Relaxed crystal structures

RbMnCl3 (Pm-3m), relaxed in HSE06:
{"group": "Pm-3m", "cell": {"a": 5.073}, "sites": [["Rb", "1b", 0.5, 0.5, 0.5], ["Mn", "1a", 0, 0, 0], ["Cl", "3d", 0.5, 0, 0]]}

Rb2MnTiCl6 (Pmma), relaxed in r2SCAN+U+rVV10:
{"group": "Pmma", "cell": {"a": 6.089, "b": 7.022, "c": 12.233}, "sites": [["Ti", "2a", 0, 0, 0], ["Mn", "2d", 0, 0.5, 0.5], ["Rb", "2e", 0.25, 0, 0.6653], ["Rb", "2f", 0.25, 0.5, 0.1676], ["Cl", "2e", 0.25, 0, 0.1667], ["Cl", "4k", 0.25, 0.2505, 0.9175], ["Cl", "2f", 0.25, 0.5, 0.6647], ["Cl", "4k", 0.25, 0.2519, 0.418]]}

Rb2MnBrCl4 (P4/mmm), relaxed in r2SCAN+U+rVV10:
{"group": "P4/mmm", "cell": {"a": 6.895, "c": 5.276}, "sites": [["Rb", "2e", 0, 0.5, 0.5], ["Mn", "1a", 0, 0, 0], ["Br", "1b", 0, 0, 0.5], ["Cl", "4j", 0.238, 0.238, 0]]}

Rb2MnTiCl6 (Cm), relaxed in r2SCAN+U+rVV10:
{"group": "Cm", "cell": {"a": 12.182, "b": 7.019, "c": 12.394, "beta": 95.81}, "sites": [["Rb", "2a", 0, 0, 0], ["Rb", "2a", 0.0009, 0, 0.4941], ["Rb", "2a", 0.3286, 0, 0.7459], ["Rb", "2a", 0.3325, 0, 0.2405], ["Mn", "2a", 0.665, 0, 0.8679], ["Mn", "2a", 0.6668, 0, 0.117], ["Ti", "2a", 0.6644, 0, 0.6224], ["Ti", "2a", 0.6659, 0, 0.3719], ["Cl", "2a", 0.4991, 0, 0.4786], ["Cl", "2a", 0.501, 0, 0.9766], ["Cl", "2a", 0.8315, 0, 0.2611], ["Cl", "2a", 0.8306, 0, 0.7644], ["Cl", "4b", 0.0808, 0.2518, 0.7363], ["Cl", "4b", 0.0838, 0.2538, 0.2345], ["Cl", "4b", 0.2485, 0.2521, 0.5075], ["Cl", "4b", 0.2488, 0.2528, 0.0024]]}

Rb2MnTiCl6 (C2/m), relaxed in r2SCAN+U+rVV10:
{"group": "C2/m", "cell": {"a": 12.172, "b": 7.068, "c": 6.082, "beta": 93.81}, "sites": [["Ti", "2a", 0, 0, 0], ["Mn", "2c", 0, 0, 0.5], ["Rb", "4i", 0.6656, 0, 0.7478], ["Cl", "4i", 0.1664, 0, 0.7756], ["Cl", "8j", 0.9163, 0.2477, 0.7361]]}

Rb2MnTiCl6 (C2/m), relaxed in HSE06:
{"group": "C2/m", "cell": {"a": 12.622, "b": 7.226, "c": 6.187, "beta": 83.45}, "sites": [["Ti", "2a", 0, 0, 0], ["Mn", "2c", 0, 0, 0.5], ["Rb", "4i", 0.665, 0, 0.7559], ["Cl", "4i", 0.1598, 0, 0.7085], ["Cl", "8j", 0.9201, 0.2411, 0.7723]]}
